Relaxed structures from a DFT study of gaseous BCl2(OH2); name: aquadichloroboron

They can include metastable forms and fragments. An ion may have rearranged or come apart. Learned potentials proposed many of the starting structures.

The neutral form of BCl2(OH2) (1 B, 2 Cl, 2 H and 1 O atoms, doublet), relaxed in ωB97X-D3(BJ):
6
pbc="F F F"
B 0.413 -0.774 0.109
Cl -1.141 -1.648 0.333
Cl 1.233 -0.094 1.564
O 0.008 0.536 -0.803
H 0.441 1.321 -0.431
H -0.956 0.66 -0.772

The cation of BCl2(OH2) (1 B, 2 Cl, 2 H and 1 O atoms, charge +1, singlet), relaxed in ωB97X-D3(BJ):
6
pbc="F F F"
B 0.144 -0.32 0.588
Cl -0.372 -1.931 0.647
Cl 0.947 0.644 1.725
O -0.163 0.373 -0.691
H 0.075 1.305 -0.847
H -0.63 -0.071 -1.423

The anion of BCl2(OH2) (1 B, 2 Cl, 2 H and 1 O atoms, charge -1, singlet), relaxed in ωB97X-D3(BJ):
6
pbc="F F F"
B 0.541 -0.87 -0.114
Cl 0.554 -2.733 -0.088
Cl 2.277 -0.379 -0.622
O -1.52 1.363 0.389
H -0.905 2.07 0.171
H -0.946 0.549 0.263
